Relaxed structures from a DFT study of Ta in place of Zr at the 180° domain wall on (010) in polar orthorhombic (Pca21) ZrO2

They can include metastable forms and reference structures, such as a clean host or a free molecule. Learned potentials proposed many of the starting structures, and made any amorphous part.

The defect with the wall at one place (O112TaZr55, charge +1), relaxed in r2SCAN+rVV10:
168
Lattice="5.0826 5.2714 0 -5.0826 5.2714 0 0.0007 0.0002 35.3542" pbc="T T T"
O -1.229 1.376 0.218
O -3.77 6.534 0.217
O 1.313 6.534 0.217
O -1.229 6.648 0.218
Zr 0.07 2.812 1.162
Zr -2.471 5.097 1.162
Zr 2.611 5.097 1.162
Zr 0.07 8.084 1.163
O -3.122 3.31 2.134
O 1.961 3.31 2.134
O -0.581 4.598 2.134
O -0.581 9.869 2.134
O -0.567 1.961 2.904
O -3.109 5.946 2.903
O 1.974 5.946 2.903
O -0.567 7.233 2.904
Zr 0.097 0.169 3.866
Zr 0.097 5.44 3.866
Zr -2.445 7.738 3.865
Zr 2.638 7.738 3.865
O -1.174 3.87 4.849
O -3.715 4.036 4.849
O 1.367 4.036 4.849
O -1.174 9.142 4.849
O -1.169 1.23 5.251
O -1.169 6.502 5.251
O -3.71 6.675 5.251
O 1.373 6.676 5.251
Zr 0.092 2.799 6.214
Zr -2.448 5.106 6.214
Zr 2.634 5.106 6.214
Zr 0.093 8.07 6.214
O -3.144 3.332 7.222
O 1.939 3.332 7.221
O -0.602 4.572 7.221
O -0.603 9.843 7.222
O -0.59 1.941 7.943
O -3.131 5.962 7.943
O 1.952 5.96 7.944
O -0.589 7.213 7.944
Zr 0.105 0.163 8.914
Zr 0.105 5.432 8.915
Zr -2.436 7.742 8.914
Zr 2.646 7.74 8.915
O -1.167 3.859 9.92
O -3.709 4.043 9.922
O 1.375 4.041 9.923
O -1.165 9.131 9.925
O -1.151 1.219 10.313
O -1.152 6.492 10.31
O -3.693 6.682 10.308
O 1.39 6.681 10.311
Zr 0.105 2.792 11.271
Zr -2.438 5.108 11.267
Zr 2.646 5.105 11.272
Zr 0.105 8.066 11.269
O -3.142 3.338 12.295
O 1.938 3.336 12.299
O -0.604 4.563 12.288
O -0.608 9.829 12.311
O -0.581 1.936 13.01
O -3.123 5.968 13.003
O 1.962 5.963 13.005
O -0.578 7.211 13.007
Zr 0.127 0.16 13.976
Zr 0.118 5.423 13.962
Zr -2.411 7.741 13.974
Zr 2.665 7.744 13.966
O -1.148 3.847 14.99
O 1.39 4.047 14.99
O -3.687 4.051 14.991
O -1.142 9.119 15.046
O -1.128 1.208 15.394
O -1.13 6.467 15.363
O -3.668 6.688 15.37
O 1.406 6.679 15.365
Zr 0.128 2.791 16.329
Zr -2.421 5.104 16.336
Zr 2.646 5.115 16.328
Zr 0.136 8.034 16.338
O -3.102 3.306 17.328
O 1.974 3.331 17.342
O -0.602 4.534 17.374
O -0.527 9.867 17.455
O 1.94 5.97 18.034
O -0.635 7.183 18.022
O -0.526 1.881 18.089
O -3.227 5.931 18.068
Ta 0.109 0.17 19.049
Zr 0.111 5.436 19.047
Zr 2.665 7.742 19.024
Zr -2.44 7.75 19.042
O -1.169 3.837 20.034
O -3.736 4.116 19.963
O 1.391 4.057 20.018
O -1.126 9.166 19.965
O 3.962 6.422 20.341
O -1.165 6.511 20.408
O -3.733 6.668 20.378
O 1.402 6.715 20.399
Zr 0.114 2.814 21.414
Zr -2.434 5.116 21.411
Zr 2.646 5.109 21.412
Zr 0.101 8.083 21.407
O -3.116 3.326 22.329
O 1.981 3.309 22.34
O -0.566 4.602 22.355
O -0.579 9.862 22.352
O -0.621 1.947 23.083
O -3.146 5.964 23.104
O 1.937 5.959 23.106
O -0.597 7.233 23.109
Zr 0.054 0.179 24.112
Zr 0.056 5.453 24.117
Zr -2.48 7.739 24.118
Zr 2.592 7.741 24.106
O 1.293 3.897 25.025
O -1.25 4.018 25.027
O 3.834 4.022 25.032
O 1.291 9.17 25.023
O -1.223 1.274 25.46
O 1.319 1.377 25.467
O -1.222 6.541 25.47
O 1.321 6.651 25.469
Zr 0.024 2.817 26.439
Zr -2.517 5.099 26.44
Zr 2.566 5.102 26.44
Zr 0.026 8.09 26.442
O -1.87 3.31 27.383
O -4.41 4.608 27.382
O 0.672 4.608 27.38
O -1.87 8.582 27.383
O 0.674 1.963 28.156
O -1.867 5.953 28.156
O 3.218 5.955 28.154
O 0.674 7.234 28.157
Zr 0.014 0.174 29.145
Zr 0.014 5.445 29.144
Zr -2.527 7.742 29.144
Zr 2.555 7.743 29.145
O 1.278 3.879 30.092
O -1.263 4.036 30.092
O 3.819 4.037 30.092
O 1.278 9.15 30.092
O -1.254 1.398 30.506
O -3.796 6.516 30.507
O 1.287 6.516 30.506
O -1.254 6.67 30.506
Zr 0.014 2.81 31.488
Zr -2.527 5.104 31.487
Zr 2.555 5.104 31.487
Zr 0.014 8.081 31.488
O -1.868 3.311 32.442
O -4.409 4.602 32.442
O 0.674 4.602 32.442
O -1.868 8.582 32.442
O 0.688 1.965 33.216
O -1.853 5.947 33.216
O 3.23 5.947 33.216
O 0.688 7.237 33.216
Zr 0.04 0.178 34.192
Zr 0.04 5.45 34.192
Zr -2.501 7.733 34.191
Zr 2.581 7.733 34.191
O -1.201 3.897 35.13
O -3.743 4.014 35.13
O 1.34 4.013 35.13
O -1.201 9.169 35.13
